Relaxed surfaces of Sr3MoO6 (P1)

Miller indices refer to the conventional cell with roughly a = 10.1 Å, b = 10.1 Å, c = 10.1 Å, alpha = 80.6°, beta = 71.4°, gamma = 60.5°. A slab's termination, or an adsorbate's site, needn't be the most stable one. Unless it was free, the lattice is the bulk crystal's, which may come from another functional.

A (12-1) slab (12 Mo, 72 O and 36 Sr atoms), relaxed in r2SCAN with the first 54 atoms held:
120
Lattice="13.2229 0 0 5.1388 15.6025 0 0 0 23.6277" pbc="T T F"
O 4.753 7.341 9.346
O 5.563 9.941 9.386
O 3.567 0.571 9.644
Sr 9.012 0.81 9.835
Sr 5.199 2.578 9.905
Sr 6.851 6.028 9.939
O 13.063 6.36 9.889
Sr 12.993 12.641 9.924
O 15.082 14.029 9.852
O 7.718 3.496 10.009
Sr 8.074 9.749 9.981
Sr 8.868 13.562 9.964
O 10.54 11.46 10.057
Sr 10.072 4.569 10.182
Sr 5.355 15.026 10.22
O 11.954 15.064 10.216
Sr 1.528 3.244 10.341
O 9.468 7.015 10.312
Sr 16.856 11.594 10.286
O 6.456 12.585 10.346
O 3.569 4.651 10.38
Sr 15.403 6.983 10.501
Sr 11.691 8.481 10.452
O 13.38 10.228 10.501
O 12.329 3.448 10.726
O 11.452 0.815 10.77
O 15.836 9.392 10.928
O 7.266 7.895 11.645
Sr 4.947 8.679 11.568
O 10.113 2.821 11.925
Sr 3.287 0.628 12.049
O 5.759 1.317 11.998
O 5.699 4.597 11.969
O 9.641 9.143 11.973
Mo 11.823 2.11 12.128
Sr 12.787 5.501 12.131
Mo 14.402 9.936 12.107
O 15.115 11.706 12.131
O 4.529 13.417 12.14
O 10.019 14.264 12.119
Mo 11.733 15.143 12.089
O 8.36 0.442 12.198
O 13.743 1.587 12.17
Mo 9.061 7.345 12.196
O 13.851 8.074 12.242
Mo 6.361 12.519 12.181
O 6.994 14.332 12.232
Sr 15.495 14.42 12.199
Mo 3.904 4.777 12.291
O 1.852 5.06 12.348
O 8.6 5.479 12.316
O 3.911 6.674 12.27
O 5.382 10.926 12.268
O 12.599 13.461 12.311
O 16.056 14.086 6.459
O 3.175 0.627 6.56
O 4.975 7.162 6.808
O 11.337 10.952 6.841
O 12.511 7.532 7.149
O 4.166 9.628 7.256
O 7.169 1.91 7.504
O 13.846 4.554 7.539
O 8.45 5.035 7.495
Sr 11.606 15.107 7.476
Sr 9.723 7.241 7.628
Sr 14.974 9.375 7.59
Sr 3.742 5.214 7.831
O 13.794 14.406 7.805
Sr 6.092 12.314 7.904
Mo 5.349 8.438 8.011
O 8.446 11.473 7.993
Mo 15.463 13.533 7.978
Mo 2.498 0.88 8.125
Sr 12.069 2.884 8.082
Mo 7.796 3.487 8.121
Mo 13.141 6.135 8.064
O 14.943 6.924 8.126
O 7.197 8.199 8.09
O 15.004 11.772 8.088
O 11.407 5.344 8.173
Mo 10.259 11.253 8.157
O 10.651 13.118 8.216
O 6.064 4.25 8.296
O 3.114 2.671 8.355
O 9.575 2.801 8.429
O 7.102 14.645 8.417
O 0.751 1.436 8.577
O 10.165 9.387 8.64
O 17.268 13.396 8.68
O 3.376 2.93 12.271
O 8.071 11.754 12.318
Sr 7.678 2.954 12.387
Sr 10.631 11.451 12.438
O 10.88 6.843 12.57
O 12.79 10.389 13.128
O 11.412 0.848 13.472
O 12.26 3.447 13.466
O 15.388 9.649 13.727
Sr 6.335 6.378 13.838
Sr 1.516 3.172 13.945
Sr 7.341 9.815 13.865
Sr 5.495 15.189 13.872
O 8.591 7.567 13.992
Sr 16.724 11.747 13.956
O 11.669 15.459 14.038
Sr 10.103 4.449 14.088
Sr 15.434 7.18 14.059
Sr 12.077 8.258 14.126
O 5.549 8.454 14.086
O 6.291 12.724 14.146
O 4.015 4.607 14.161
Sr 5.034 1.895 14.349
Sr 8.838 13.679 14.276
O 2.881 0.841 14.452
Sr 12.943 12.549 14.46
O 15.099 13.712 14.541
Sr 8.983 0.546 14.57
O 8.382 2.926 14.619
O 13.293 6.408 14.591
O 10.505 12.167 14.673

A (12-1) slab (12 Mo, 72 O and 36 Sr atoms), relaxed in r2SCAN with the first 35 atoms held:
120
Lattice="13.2229 0 0 5.1388 15.6025 0 0 0 23.6277" pbc="T T F"
O 16.056 14.086 6.457
O 3.175 0.627 6.558
O 4.975 7.162 6.807
O 11.337 10.952 6.839
O 12.511 7.532 7.147
O 4.166 9.628 7.254
O 7.169 1.91 7.502
O 13.846 4.554 7.537
O 8.45 5.035 7.493
Sr 11.606 15.107 7.475
Sr 9.723 7.241 7.626
Sr 14.974 9.375 7.588
Sr 3.742 5.214 7.829
O 13.794 14.406 7.804
Sr 6.092 12.314 7.903
Mo 5.349 8.438 8.009
O 8.446 11.473 7.991
Mo 15.463 13.533 7.977
Mo 2.498 0.88 8.124
Sr 12.069 2.884 8.08
Mo 7.796 3.487 8.119
Mo 13.141 6.135 8.063
O 14.943 6.924 8.124
O 7.197 8.199 8.088
O 15.004 11.772 8.086
O 11.407 5.344 8.171
Mo 10.259 11.253 8.155
O 10.651 13.118 8.215
O 6.064 4.25 8.294
O 3.114 2.671 8.353
O 9.575 2.801 8.427
O 7.102 14.645 8.416
O 0.751 1.436 8.575
O 10.165 9.387 8.638
O 17.268 13.396 8.679
O 4.71 7.421 9.41
O 5.639 9.965 9.361
O 3.786 0.478 9.47
Sr 9.029 0.738 9.66
Sr 13.028 12.554 9.823
O 15.159 14.089 9.826
Sr 5.11 2.555 9.854
Sr 6.818 6.044 9.948
O 13.076 6.413 9.895
Sr 7.999 9.68 9.937
Sr 8.81 13.631 9.864
O 7.761 3.503 9.985
O 10.767 11.39 9.995
Sr 1.497 3.4 10.142
Sr 5.185 15.033 10.096
O 11.851 15.37 10.144
Sr 10.166 4.668 10.248
O 3.507 4.946 10.236
O 9.283 7.016 10.213
O 13.578 10.136 10.227
Sr 16.99 11.563 10.281
O 6.274 12.546 10.313
Sr 11.699 8.646 10.361
Sr 15.46 7.095 10.488
O 12.338 3.51 10.649
O 11.375 0.992 10.678
O 15.947 9.4 10.979
O 5.706 4.561 11.73
O 7.28 7.955 11.704
Sr 4.943 8.775 11.74
O 3.265 2.949 11.789
Sr 3.278 0.628 11.908
O 15.054 11.801 11.898
O 7.01 14.369 11.922
O 0.537 1.552 12.045
Mo 14.384 10.037 11.976
O 12.56 13.514 12.049
O 10.028 14.318 12.038
Mo 11.753 15.204 12.008
O 8.354 0.506 12.113
O 5.707 1.366 12.114
Mo 11.855 2.171 12.059
O 10.159 3.022 12.112
Mo 3.909 4.74 12.131
O 13.764 8.147 12.123
O 9.849 9.032 12.107
O 7.998 11.6 12.114
Sr 15.412 14.404 12.146
Mo 9.052 7.279 12.188
Mo 6.382 12.544 12.18
O 4.494 13.543 12.231
Sr 7.651 2.992 12.303
O 8.38 5.484 12.325
Sr 10.506 11.531 12.342
Sr 12.925 5.597 12.393
O 4.046 6.598 12.435
O 1.966 5.122 12.455
O 10.782 6.547 12.464
O 5.272 11.072 12.458
O 12.738 10.524 12.845
O 11.406 0.858 13.361
O 12.406 3.43 13.464
O 15.326 9.783 13.625
Sr 5.5 15.252 13.685
Sr 1.699 3.027 13.795
Sr 6.311 6.327 13.773
O 4.169 4.183 13.93
Sr 11.867 8.422 13.905
Sr 7.452 9.757 13.885
Sr 16.559 11.869 13.914
Sr 15.365 7.365 14.014
O 8.657 7.531 13.999
O 6.567 12.946 14.044
O 11.767 15.297 14.013
Sr 10.073 4.425 14.068
O 5.624 8.464 14.146
O 3.004 0.86 14.322
Sr 12.77 12.772 14.333
Sr 8.941 13.887 14.271
Sr 5.234 1.865 14.419
Sr 9.036 0.611 14.485
O 14.987 13.729 14.473
O 8.241 2.905 14.605
O 13.205 6.717 14.575
O 10.425 12.158 14.598

A (12-1) slab (12 Mo, 72 O and 36 Sr atoms), relaxed in r2SCAN with the first 30 atoms held:
120
Lattice="13.2229 0 0 5.1388 15.6025 0 0 0 23.6277" pbc="T T F"
O 8.382 2.926 6.51
O 13.293 6.408 6.539
O 10.505 12.167 6.457
Sr 8.983 0.546 6.56
O 15.099 13.712 6.588
O 2.881 0.841 6.677
Sr 12.943 12.549 6.67
Sr 5.034 1.895 6.78
Sr 8.838 13.679 6.853
Sr 10.103 4.449 7.041
O 4.015 4.607 6.968
Sr 12.077 8.258 7.003
O 5.549 8.454 7.044
O 6.291 12.724 6.983
Sr 15.434 7.18 7.071
O 8.591 7.567 7.138
O 11.669 15.459 7.092
Sr 1.516 3.172 7.185
Sr 16.724 11.747 7.173
Sr 6.335 6.378 7.292
Sr 7.341 9.815 7.265
Sr 5.495 15.189 7.257
O 15.388 9.649 7.402
O 11.412 0.848 7.657
O 12.26 3.447 7.663
O 12.79 10.389 8.001
O 10.88 6.843 8.559
Sr 7.678 2.954 8.742
Sr 10.631 11.451 8.691
O 3.376 2.93 8.858
O 4.012 6.609 8.734
O 5.271 10.993 8.732
Mo 3.935 4.735 8.844
O 1.913 5.069 8.773
O 8.544 5.471 8.752
Sr 12.869 5.548 8.755
O 8.369 0.425 8.928
O 0.532 1.606 8.933
Mo 9.057 7.308 8.899
O 13.838 8.065 8.855
O 8.016 11.756 8.905
Mo 6.304 12.539 8.937
O 12.52 13.439 8.913
O 4.473 13.503 8.889
Sr 15.398 14.328 8.9
Mo 11.831 2.104 8.997
O 10.137 2.947 9.027
Mo 14.398 9.93 9.019
O 6.979 14.332 9.039
O 9.992 14.29 9.023
Mo 11.719 15.162 9.002
O 5.677 1.343 9.051
O 5.763 4.51 9.089
O 9.64 9.119 9.1
O 15.055 11.726 9.081
Sr 3.213 0.602 9.186
O 7.227 7.841 9.396
Sr 4.911 8.744 9.392
O 15.907 9.364 10.127
O 11.414 0.989 10.426
O 12.351 3.53 10.425
Sr 15.487 7.007 10.509
O 13.516 10.084 10.704
Sr 1.518 3.317 10.8
Sr 10.17 4.647 10.792
O 3.661 4.77 10.769
Sr 11.554 8.649 10.778
Sr 16.879 11.534 10.808
O 6.174 12.514 10.795
O 9.277 6.987 10.898
O 11.899 15.301 10.857
Sr 6.676 5.945 10.983
O 13.018 6.518 11.045
O 7.84 3.738 11.08
O 10.898 11.062 11.122
Sr 5.166 2.503 11.237
Sr 7.992 9.511 11.158
Sr 12.941 12.522 11.226
Sr 8.673 13.488 11.171
Sr 4.969 14.841 11.196
O 15.524 14.106 11.316
Sr 9.062 0.667 11.419
O 4.589 7.329 11.561
O 5.644 9.848 11.645
O 4.028 0.285 11.806
O 0.796 1.368 12.352
O 3.121 2.564 12.522
O 9.621 2.824 12.591
O 10.645 12.989 12.643
O 7.051 14.626 12.563
O 9.997 9.275 12.651
O 6.089 4.23 12.788
Mo 13.156 6.2 12.809
O 17.235 13.051 12.772
Mo 2.513 0.773 12.905
Sr 12.093 2.892 12.862
Mo 7.833 3.478 12.947
O 15.001 6.884 12.853
Mo 10.212 11.153 12.925
O 8.391 11.471 12.86
O 11.438 5.422 12.957
O 7.035 8.007 12.987
Mo 5.202 8.302 12.971
O 14.802 11.723 13.003
O 13.678 14.278 12.988
O 13.937 4.553 13.146
Sr 3.602 5.104 13.245
Sr 5.952 11.769 13.22
Mo 15.386 13.445 13.162
O 7.193 1.812 13.309
Sr 14.777 9.301 13.314
Sr 11.364 15.131 13.282
Sr 9.507 7.056 13.479
O 12.676 7.717 13.66
O 4.136 9.62 13.68
O 8.432 4.805 13.958
O 4.758 7.081 14.186
O 11.085 11.008 14.395
O 2.876 0.693 14.575
O 15.744 14.132 14.69

A (12-1) slab with H added as an adsorbate (1 H, 12 Mo, 72 O and 36 Sr atoms, net moment 1 μB), relaxed in r2SCAN with the first 30 atoms held:
121
Lattice="13.2229 0 0 5.1388 15.6025 0 0 0 23.6277" pbc="T T F"
O 8.382 2.926 6.51
O 13.293 6.408 6.539
O 10.505 12.167 6.457
Sr 8.983 0.546 6.56
O 15.099 13.712 6.588
O 2.881 0.841 6.677
Sr 12.943 12.549 6.67
Sr 5.034 1.895 6.78
Sr 8.838 13.679 6.853
Sr 10.103 4.449 7.041
O 4.015 4.607 6.968
Sr 12.077 8.258 7.003
O 5.549 8.454 7.044
O 6.291 12.724 6.983
Sr 15.434 7.18 7.071
O 8.591 7.567 7.138
O 11.669 15.459 7.092
Sr 1.516 3.172 7.185
Sr 16.724 11.747 7.173
Sr 6.335 6.378 7.292
Sr 7.341 9.815 7.265
Sr 5.495 15.189 7.257
O 15.388 9.649 7.402
O 11.412 0.848 7.657
O 12.26 3.447 7.663
O 12.79 10.389 8.001
O 10.88 6.843 8.559
Sr 7.678 2.954 8.742
Sr 10.631 11.451 8.691
O 3.376 2.93 8.858
Mo 3.905 4.745 8.841
O 1.907 5.056 8.811
O 8.486 5.432 8.758
Sr 12.859 5.562 8.767
O 3.979 6.617 8.753
O 5.273 10.986 8.757
O 8.362 0.43 8.923
O 0.544 1.591 8.909
Mo 9.019 7.331 8.92
O 13.845 8.066 8.884
O 8.067 11.893 8.855
Mo 6.308 12.532 8.946
O 12.506 13.443 8.888
O 4.442 13.479 8.916
Sr 15.413 14.357 8.881
Mo 11.84 2.112 8.992
O 10.129 2.893 9.022
Mo 14.408 9.941 9.022
O 9.982 14.306 9.019
Mo 11.719 15.165 8.995
O 5.679 1.334 9.068
O 5.71 4.467 9.12
O 9.589 9.193 9.117
O 14.988 11.757 9.092
Sr 3.2 0.595 9.178
Sr 4.882 8.739 9.242
O 6.891 14.356 9.2
O 7.161 7.87 9.483
O 15.964 9.435 10.038
O 12.361 3.516 10.378
O 11.451 0.981 10.454
Sr 15.487 7.099 10.608
Sr 11.532 8.558 10.558
Sr 10.101 4.625 10.734
Sr 1.536 3.309 10.785
O 3.663 4.824 10.834
O 13.548 10.032 10.758
O 9.385 6.994 10.862
Sr 16.776 11.664 10.86
O 6.191 12.333 10.871
O 11.934 15.237 10.864
Sr 6.625 5.938 11.012
O 11.036 11.078 11.041
O 7.766 3.714 11.124
O 13.043 6.513 11.085
Sr 8.749 13.432 11.11
Sr 5.044 14.837 11.087
Sr 5.193 2.566 11.211
Sr 13.063 12.641 11.177
O 15.459 13.978 11.276
Sr 9.076 0.669 11.381
Sr 7.971 9.273 11.495
O 4.664 7.616 11.569
O 4.044 0.279 11.759
O 0.88 1.292 12.282
O 3.16 2.551 12.562
O 9.582 2.779 12.559
O 10.136 9.218 12.609
O 7.122 14.541 12.589
Sr 12.053 2.758 12.739
O 10.728 12.977 12.672
O 11.472 5.175 12.836
Mo 13.168 6.051 12.825
Mo 10.473 11.092 12.782
O 17.265 13.164 12.817
Mo 2.581 0.744 12.879
O 6.073 4.248 12.891
O 7.436 7.358 12.949
O 8.625 11.409 12.871
Mo 7.816 3.45 13.008
O 14.923 6.785 12.963
O 5.877 9.872 13.003
O 13.961 4.395 13.1
Mo 4.657 8.552 13.104
O 14.759 11.816 13.082
O 13.765 14.426 13.056
O 3.134 9.409 13.197
Mo 15.404 13.488 13.241
Sr 3.532 4.948 13.296
Sr 13.901 9.509 13.325
Sr 6.28 12.337 13.326
Sr 11.407 15.14 13.294
O 7.155 1.802 13.373
Sr 9.823 6.883 13.502
H 6.916 7.087 13.714
O 12.463 7.403 13.812
O 11.777 10.837 13.948
O 8.479 4.661 14.099
O 4.771 7.375 14.387
O 2.944 0.638 14.551
O 15.761 14.071 14.815

A (12-1) slab with H added as an adsorbate (1 H, 12 Mo, 72 O and 36 Sr atoms, net moment 1 μB), relaxed in r2SCAN with the first 30 atoms held:
121
Lattice="13.2229 0 0 5.1388 15.6025 0 0 0 23.6277" pbc="T T F"
O 8.382 2.926 6.51
O 13.293 6.408 6.539
O 10.505 12.167 6.457
Sr 8.983 0.546 6.56
O 15.099 13.712 6.588
O 2.881 0.841 6.677
Sr 12.943 12.549 6.67
Sr 5.034 1.895 6.78
Sr 8.838 13.679 6.853
Sr 10.103 4.449 7.041
O 4.015 4.607 6.968
Sr 12.077 8.258 7.003
O 5.549 8.454 7.044
O 6.291 12.724 6.983
Sr 15.434 7.18 7.071
O 8.591 7.567 7.138
O 11.669 15.459 7.092
Sr 1.516 3.172 7.185
Sr 16.724 11.747 7.173
Sr 6.335 6.378 7.292
Sr 7.341 9.815 7.265
Sr 5.495 15.189 7.257
O 15.388 9.649 7.402
O 11.412 0.848 7.657
O 12.26 3.447 7.663
O 12.79 10.389 8.001
O 10.88 6.843 8.559
Sr 7.678 2.954 8.742
Sr 10.631 11.451 8.691
O 3.376 2.93 8.858
Sr 12.853 5.531 8.71
O 5.27 10.968 8.744
Mo 3.915 4.738 8.847
O 1.904 5.061 8.775
O 8.483 5.423 8.807
O 3.986 6.618 8.752
O 4.465 13.492 8.846
O 0.532 1.583 8.931
Mo 9.023 7.337 8.887
O 13.859 8.049 8.87
O 8.009 11.802 8.885
Mo 6.282 12.531 8.921
O 12.529 13.444 8.854
Sr 15.426 14.374 8.883
O 8.352 0.428 8.956
Mo 11.828 2.109 9.002
O 10.13 2.915 9.01
Mo 14.396 9.917 9.003
O 9.975 14.32 8.973
Mo 11.714 15.148 9.002
O 5.688 1.325 9.097
O 5.718 4.48 9.137
O 15.026 11.721 9.122
O 6.952 14.342 9.085
Sr 3.204 0.618 9.176
O 9.673 9.226 9.188
O 7.147 7.904 9.434
Sr 4.875 8.725 9.385
O 15.843 9.393 10.179
O 11.391 0.967 10.428
O 12.339 3.496 10.405
Sr 15.482 7.018 10.565
Sr 11.52 8.452 10.634
Sr 10.129 4.642 10.735
O 13.338 10.069 10.653
Sr 1.524 3.327 10.816
O 3.608 4.805 10.798
O 6.133 12.487 10.78
Sr 6.777 5.946 10.93
O 9.341 7.016 10.939
Sr 16.887 11.6 10.872
O 11.905 15.138 10.884
O 13.017 6.4 10.993
Sr 8.631 13.507 11.036
O 7.82 3.676 11.104
Sr 8.048 9.572 11.122
O 10.734 12.03 11.109
Sr 13.213 12.523 11.09
Sr 5.015 14.885 11.111
Sr 5.177 2.508 11.283
O 15.494 13.992 11.278
Sr 9.038 0.597 11.432
O 4.703 7.311 11.698
O 4.069 0.242 11.878
O 5.392 9.866 11.885
O 0.818 1.341 12.3
O 3.124 2.538 12.53
O 8.453 11.533 12.503
O 9.583 2.733 12.618
O 10.036 9.489 12.626
O 7.049 14.593 12.573
Sr 12.055 2.806 12.797
O 6.086 4.268 12.824
Mo 13.087 6.115 12.761
Mo 10.409 11.361 12.767
O 17.324 13.24 12.799
Mo 2.524 0.762 12.914
O 11.406 5.249 12.888
O 14.793 6.992 12.921
O 7.16 7.813 12.9
O 15.085 11.627 12.92
Mo 7.828 3.443 12.963
Mo 5.464 8.372 13.008
O 13.746 14.183 13.044
O 13.921 4.519 13.115
Sr 13.984 9.464 13.094
Sr 3.728 5.285 13.209
O 12.126 10.977 13.194
Mo 15.471 13.382 13.211
O 7.119 1.783 13.305
Sr 6.258 12.178 13.318
Sr 11.375 15.01 13.311
Sr 9.707 7.071 13.413
O 12.292 7.605 13.513
O 10.314 12.821 13.813
O 8.464 4.774 13.943
O 4.565 7.547 14.29
O 5.617 9.943 14.37
O 2.795 0.696 14.598
O 15.732 13.903 14.822
H 5.374 9.618 15.241

A (12-1) slab with H added as an adsorbate (1 H, 12 Mo, 72 O and 36 Sr atoms, net moment 0.3 μB), relaxed in r2SCAN with the first 30 atoms held:
121
Lattice="13.2229 0 0 5.1388 15.6025 0 0 0 23.6277" pbc="T T F"
O 8.382 2.926 6.51
O 13.293 6.408 6.539
O 10.505 12.167 6.457
Sr 8.983 0.546 6.56
O 15.099 13.712 6.588
O 2.881 0.841 6.677
Sr 12.943 12.549 6.67
Sr 5.034 1.895 6.78
Sr 8.838 13.679 6.853
Sr 10.103 4.449 7.041
O 4.015 4.607 6.968
Sr 12.077 8.258 7.003
O 5.549 8.454 7.044
O 6.291 12.724 6.983
Sr 15.434 7.18 7.071
O 8.591 7.567 7.138
O 11.669 15.459 7.092
Sr 1.516 3.172 7.185
Sr 16.724 11.747 7.173
Sr 6.335 6.378 7.292
Sr 7.341 9.815 7.265
Sr 5.495 15.189 7.257
O 15.388 9.649 7.402
O 11.412 0.848 7.657
O 12.26 3.447 7.663
O 12.79 10.389 8.001
O 10.88 6.843 8.559
Sr 7.678 2.954 8.742
Sr 10.631 11.451 8.691
O 3.376 2.93 8.858
O 8.517 5.46 8.755
Sr 12.879 5.568 8.795
O 3.925 6.595 8.766
O 5.264 10.975 8.847
O 8.382 0.457 8.868
O 0.561 1.591 8.882
Mo 3.95 4.726 8.856
O 1.91 5.036 8.906
Mo 9.03 7.344 8.912
O 13.821 8.027 8.896
O 8.073 11.788 8.931
O 4.469 13.523 8.934
O 12.504 13.462 8.876
Sr 15.456 14.352 8.865
Mo 11.889 2.107 8.995
O 5.797 4.517 8.962
Mo 14.415 9.909 9.021
Mo 6.292 12.525 8.973
Mo 11.743 15.187 9.004
O 5.688 1.347 9.066
O 10.154 2.886 9.125
O 9.641 9.16 9.119
O 10.012 14.336 9.064
Sr 3.19 0.618 9.169
Sr 4.858 8.693 9.228
O 14.974 11.709 9.184
O 6.96 14.345 9.157
O 7.172 7.95 9.374
O 15.935 9.338 9.99
O 11.495 0.858 10.366
O 12.408 3.435 10.45
Sr 15.434 7.072 10.661
Sr 11.476 8.523 10.709
O 3.91 4.674 10.773
Sr 10.233 4.73 10.79
O 13.513 9.957 10.783
Sr 1.633 3.408 10.888
Sr 6.687 5.967 10.884
O 9.199 6.996 10.855
O 6.291 12.417 10.934
O 12.036 15.339 10.878
O 10.917 11.062 11.041
Sr 13.099 12.418 11.032
O 7.848 3.621 11.113
Sr 8.788 13.482 11.14
Sr 5.179 14.829 11.096
Sr 9.153 1.023 11.172
Sr 5.296 2.488 11.248
O 12.753 6.397 11.24
Sr 7.821 9.718 11.174
O 14.836 14.187 11.201
Sr 16.88 11.278 11.251
O 4.568 7.229 11.51
O 4.209 0.276 11.927
O 1.045 1.323 12.174
O 14.901 5.557 12.542
O 3.271 2.594 12.637
O 9.718 3.027 12.615
O 6.833 7.893 12.595
O 9.905 9.295 12.604
O 5.574 10.13 12.568
O 7.194 14.594 12.642
Sr 12.031 2.197 12.736
O 14.942 12.002 12.676
O 10.842 12.972 12.684
O 6.191 4.273 12.817
O 3.217 9.084 12.826
Mo 10.444 11.121 12.81
Mo 2.693 0.783 12.936
Mo 4.94 8.362 12.895
O 17.22 13.232 12.892
Mo 15.422 13.906 12.896
Mo 7.919 3.504 13.031
O 10.972 5.862 13.045
Mo 13.142 5.903 12.969
O 8.634 11.56 12.988
O 16.124 15.595 13.039
Sr 3.973 5.057 13.264
Sr 14.139 9.818 13.302
Sr 11.626 15.1 13.301
O 7.336 1.841 13.429
Sr 8.974 7.229 13.439
Sr 6.292 12.376 13.354
O 12.876 4.327 13.749
H 10.779 5.139 13.657
O 13.275 7.368 13.927
O 11.788 10.735 13.898
O 13.98 14.192 13.91
O 8.422 4.796 14.129
O 4.768 7.406 14.356
O 2.895 0.71 14.634

A (12-1) slab with H added as an adsorbate (1 H, 12 Mo, 72 O and 36 Sr atoms, net moment 1 μB), relaxed in r2SCAN with the first 30 atoms held:
121
Lattice="13.2229 0 0 5.1388 15.6025 0 0 0 23.6277" pbc="T T F"
O 8.382 2.926 6.51
O 13.293 6.408 6.539
O 10.505 12.167 6.457
Sr 8.983 0.546 6.56
O 15.099 13.712 6.588
O 2.881 0.841 6.677
Sr 12.943 12.549 6.67
Sr 5.034 1.895 6.78
Sr 8.838 13.679 6.853
Sr 10.103 4.449 7.041
O 4.015 4.607 6.968
Sr 12.077 8.258 7.003
O 5.549 8.454 7.044
O 6.291 12.724 6.983
Sr 15.434 7.18 7.071
O 8.591 7.567 7.138
O 11.669 15.459 7.092
Sr 1.516 3.172 7.185
Sr 16.724 11.747 7.173
Sr 6.335 6.378 7.292
Sr 7.341 9.815 7.265
Sr 5.495 15.189 7.257
O 15.388 9.649 7.402
O 11.412 0.848 7.657
O 12.26 3.447 7.663
O 12.79 10.389 8.001
O 10.88 6.843 8.559
Sr 7.678 2.954 8.742
Sr 10.631 11.451 8.691
O 3.376 2.93 8.858
Sr 12.854 5.536 8.723
O 5.279 10.982 8.745
Mo 3.905 4.747 8.844
O 1.904 5.062 8.782
O 8.489 5.404 8.774
O 3.979 6.626 8.77
O 12.523 13.444 8.841
O 0.536 1.589 8.928
Mo 9.016 7.311 8.888
O 13.851 8.061 8.886
O 8.024 11.789 8.889
Mo 6.312 12.536 8.936
O 4.467 13.486 8.878
Sr 15.446 14.391 8.876
O 8.351 0.425 8.96
Mo 11.832 2.11 9.004
O 10.129 2.902 9.017
Mo 14.396 9.919 9.008
O 9.976 14.306 9.004
Mo 11.708 15.149 9.001
O 5.689 1.318 9.1
O 5.709 4.481 9.141
O 9.657 9.222 9.13
O 15.005 11.736 9.115
O 6.949 14.342 9.081
Sr 3.204 0.608 9.191
O 7.128 7.861 9.427
Sr 4.878 8.735 9.367
O 15.865 9.414 10.143
O 11.407 0.957 10.427
O 12.339 3.499 10.402
Sr 15.497 7.056 10.631
Sr 11.524 8.476 10.568
Sr 10.115 4.643 10.733
O 13.363 10.085 10.697
Sr 1.521 3.334 10.813
O 3.618 4.811 10.806
Sr 16.875 11.621 10.824
O 6.179 12.481 10.798
O 9.324 7.008 10.903
O 11.916 15.116 10.885
Sr 6.687 5.968 10.969
O 13.011 6.432 11.003
Sr 8.073 9.581 11.047
Sr 13.223 12.576 11.043
O 7.795 3.719 11.095
O 10.812 11.77 11.085
Sr 5.024 14.867 11.136
Sr 8.711 13.508 11.183
Sr 5.144 2.557 11.253
O 15.498 13.983 11.274
Sr 9.059 0.615 11.422
O 5.521 9.853 11.716
O 4.034 0.294 11.825
O 4.587 7.373 11.862
O 0.812 1.349 12.31
O 10.082 9.433 12.493
O 3.111 2.57 12.554
O 9.58 2.762 12.587
O 7.055 14.598 12.601
O 8.438 11.402 12.674
Sr 12.052 2.829 12.797
O 6.066 4.261 12.833
Mo 13.064 6.141 12.771
Mo 10.389 11.304 12.775
O 17.309 13.169 12.789
Mo 2.52 0.777 12.914
Mo 7.821 3.475 12.949
O 11.395 5.246 12.878
O 7.19 7.924 12.892
O 14.994 11.636 12.932
O 14.722 7.067 12.975
Mo 5.515 8.531 13.009
O 13.761 14.223 13.042
O 13.93 4.552 13.103
Sr 3.675 5.196 13.241
Sr 13.821 9.506 13.202
Mo 15.454 13.373 13.21
O 7.145 1.814 13.323
Sr 6.195 12.061 13.324
Sr 11.41 15.1 13.317
Sr 9.702 7.086 13.387
O 10.236 13.034 13.389
O 12.225 7.594 13.553
O 11.916 10.96 13.64
O 8.457 4.816 13.914
O 5.357 9.739 14.302
O 4.623 7.244 14.363
O 2.826 0.712 14.594
O 15.745 13.89 14.816
H 4.655 7.654 15.232
